Relaxed structures from a DFT study of the gas-phase insertion GeH4 + GeH2 → GeH3GeH3

They can include metastable forms and fragments. Learned potentials proposed many of the starting structures.

A free molecule (1 Ge and 2 H atoms, singlet), relaxed in ωB97X-D3(BJ):
3
pbc="F F F"
Ge -0.444 0.421 0.415
H 1.109 0.445 0.076
H -0.665 -0.866 -0.491

A free molecule (2 Ge and 6 H atoms, singlet), relaxed in ωB97X-D3(BJ):
8
pbc="F F F"
Ge -0.049 0.894 0.8
H 1.236 0.932 1.642
H -1.246 0.697 1.744
H -0.204 2.245 0.086
Ge 0.049 -0.894 -0.801
H -1.235 -0.93 -1.644
H 1.248 -0.699 -1.741
H 0.201 -2.245 -0.085

The reactants' complex (2 Ge and 6 H atoms, singlet), relaxed in ωB97X-D3(BJ):
8
pbc="F F F"
Ge -0.826 0.475 -0.348
H 0.635 0.878 0.208
H -0.915 -0.805 -1.166
H -1.771 0.497 0.852
H -1.058 1.704 -1.24
Ge 1.717 -0.412 0.908
H 0.421 -1.245 1.309
H 1.797 -1.09 -0.524
